Relaxed structures: Ir(001) on Zr-ended SrZrO3(010) (orthorhombic perovskite structure)

The metal film is strained to fit the substrate, and the learned potential PET-MAD placed it. DFT then relaxed the substrate's upper half and the film's two nearest planes, with the rest of the film rigid.

The interface (36 Ir, 24 O, 8 Sr and 8 Zr atoms), relaxed in r2SCAN+rVV10:
76
Lattice="5.7761 5.8243 0 -5.7761 5.8243 0 0 0 25.3987" pbc="T T F"
O -2.477 2.742 5.5
O -0.411 5.655 5.5
O 5.365 5.655 5.5
O -2.477 8.567 5.5
Sr -0.1 3.165 5.641
Sr -2.788 6.077 5.641
Sr 2.988 6.077 5.641
Sr -0.1 8.989 5.641
O 1.195 1.72 7.201
O -4.083 4.632 7.201
O 1.693 4.632 7.201
O 1.195 7.544 7.201
Zr 0.006 0.031 7.485
Zr -2.894 2.943 7.485
Zr 2.882 2.943 7.485
Zr 0.007 5.855 7.485
O -1.234 4.157 7.846
O -1.654 7.069 7.846
O 4.122 7.069 7.846
O -1.234 9.982 7.846
Sr -0.074 2.874 9.588
O 2.362 3.044 9.639
O 0.319 5.593 9.56
Sr -2.764 5.654 9.575
Sr 2.838 5.709 9.627
O -5.217 5.797 9.629
Sr 0.051 8.672 9.608
O 2.547 8.976 9.568
O 4.355 7.183 11.082
O -1.501 7.257 11.078
O -1.391 10.135 11.081
O -1.393 4.289 11.341
O 1.439 7.255 11.259
Zr -0.037 5.866 11.572
Zr 2.929 8.593 11.566
Zr -2.804 8.728 11.578
Zr -0.045 11.588 11.57
O 1.431 1.467 12.026
O 1.566 4.567 12.109
O 1.413 10 12.107
Ir 1.453 1.47 14.071
Ir 1.511 5.291 14.064
Ir 1.415 9.302 14.067
Ir -0.527 3.403 14.192
Ir -2.334 5.371 14.199
Ir -0.481 7.283 14.192
Ir 3.4 7.306 14.201
Ir 5.255 5.365 14.302
Ir -2.335 9.227 14.296
Ir 1.459 7.294 15.939
Ir -0.436 1.495 16.015
Ir -2.437 3.413 15.998
Ir 1.452 3.392 15.99
Ir -4.309 5.379 15.994
Ir -0.42 5.356 15.998
Ir 3.326 5.362 16.044
Ir -2.418 7.278 16.012
Ir -0.404 9.229 16.04
Ir 1.46 1.473 17.925
Ir -0.466 3.414 17.925
Ir 3.385 3.414 17.925
Ir -2.391 5.356 17.925
Ir 1.46 5.356 17.925
Ir 5.31 5.356 17.925
Ir -0.466 7.297 17.925
Ir 3.385 7.297 17.925
Ir 1.46 9.239 17.925
Ir -0.466 1.473 19.842
Ir -2.391 3.414 19.842
Ir 1.46 3.414 19.842
Ir -4.316 5.356 19.842
Ir -0.466 5.356 19.842
Ir 3.385 5.356 19.842
Ir -2.391 7.297 19.842
Ir 1.46 7.297 19.842
Ir -0.466 9.239 19.842

The substrate's slab alone (24 O, 8 Sr and 8 Zr atoms), relaxed in r2SCAN+rVV10:
40
Lattice="5.7761 5.8243 0 -5.7761 5.8243 0 0 0 25.3987" pbc="T T F"
O -2.477 2.742 5.5
O -0.411 5.655 5.5
O 5.365 5.655 5.5
O -2.477 8.567 5.5
Sr -0.1 3.165 5.641
Sr -2.788 6.077 5.641
Sr 2.988 6.077 5.641
Sr -0.1 8.989 5.641
O 1.195 1.72 7.201
O -4.083 4.632 7.201
O 1.693 4.632 7.201
O 1.195 7.544 7.201
Zr 0.006 0.031 7.485
Zr -2.894 2.943 7.485
Zr 2.882 2.943 7.485
Zr 0.007 5.855 7.485
O -1.234 4.157 7.846
O -1.654 7.069 7.846
O 4.122 7.069 7.846
O -1.234 9.982 7.846
O 2.468 2.96 9.584
O 0.402 5.83 9.58
O -5.353 5.851 9.583
O 2.475 8.813 9.581
Sr -0.061 2.817 9.707
Sr -2.825 5.732 9.704
Sr 2.938 5.743 9.733
Sr -0.06 8.638 9.725
O -1.402 4.311 11.295
O -1.489 7.223 11.329
O 4.289 7.228 11.313
O -1.406 10.138 11.299
Zr 2.823 2.887 11.531
Zr -5.712 5.794 11.53
Zr 0.055 5.785 11.533
Zr 2.827 8.719 11.524
O 1.377 1.5 11.817
O 1.386 7.316 11.751
O -4.28 4.409 11.876
O 1.503 4.412 11.877

The substrate's slab alone (24 O, 8 Sr and 8 Zr atoms), relaxed in r2SCAN+rVV10:
40
Lattice="5.7761 5.8243 0 -5.7761 5.8243 0 0 0 25.3987" pbc="T T F"
O -2.477 2.742 5.5
O -0.411 5.655 5.5
O 5.365 5.655 5.5
O -2.477 8.567 5.5
Sr -0.1 3.165 5.641
Sr -2.788 6.077 5.641
Sr 2.988 6.077 5.641
Sr -0.1 8.989 5.641
O 1.195 1.72 7.201
O -4.083 4.632 7.201
O 1.693 4.632 7.201
O 1.195 7.544 7.201
Zr 0.006 0.031 7.485
Zr -2.894 2.943 7.485
Zr 2.882 2.943 7.485
Zr 0.007 5.855 7.485
O -1.234 4.157 7.846
O -1.654 7.069 7.846
O 4.122 7.069 7.846
O -1.234 9.982 7.846
O 2.47 2.969 9.582
O -5.36 5.88 9.583
O 0.416 5.88 9.583
O 2.47 8.793 9.582
Sr -0.068 2.789 9.712
Sr -2.823 5.702 9.711
Sr 2.953 5.702 9.711
Sr -0.068 8.613 9.711
O -1.372 4.296 11.314
O -1.521 7.209 11.313
O 4.255 7.209 11.313
O -1.372 10.12 11.315
Zr 2.824 2.888 11.531
Zr -5.708 5.801 11.533
Zr 0.068 5.8 11.533
Zr 2.824 8.713 11.531
O 1.32 1.575 11.84
O -4.208 4.484 11.84
O 1.568 4.484 11.839
O 1.32 7.399 11.84

The strained film alone (36 Ir atoms), relaxed in r2SCAN+rVV10:
36
Lattice="5.7761 5.8243 0 -5.7761 5.8243 0 0 0 25.3987" pbc="T T F"
Ir 1.273 1.389 14.222
Ir -0.652 3.33 14.222
Ir 3.199 3.33 14.222
Ir -2.577 5.272 14.222
Ir 1.273 5.272 14.222
Ir 5.124 5.272 14.222
Ir -0.652 7.213 14.222
Ir 3.199 7.213 14.222
Ir 1.273 9.155 14.222
Ir -0.651 1.389 16.021
Ir -2.577 3.33 16.021
Ir 1.274 3.33 16.021
Ir -4.502 5.272 16.021
Ir -0.651 5.272 16.021
Ir 3.2 5.272 16.021
Ir -2.577 7.213 16.021
Ir 1.274 7.213 16.021
Ir -0.651 9.155 16.021
Ir 1.275 1.39 17.942
Ir -0.651 3.331 17.942
Ir 3.2 3.331 17.942
Ir -2.576 5.273 17.942
Ir 1.275 5.273 17.942
Ir 5.125 5.273 17.942
Ir -0.651 7.214 17.942
Ir 3.2 7.214 17.942
Ir 1.275 9.156 17.942
Ir -0.651 1.39 19.859
Ir -2.576 3.331 19.859
Ir 1.275 3.331 19.859
Ir -4.501 5.273 19.859
Ir -0.651 5.273 19.859
Ir 3.2 5.273 19.859
Ir -2.576 7.214 19.859
Ir 1.275 7.214 19.859
Ir -0.651 9.156 19.859
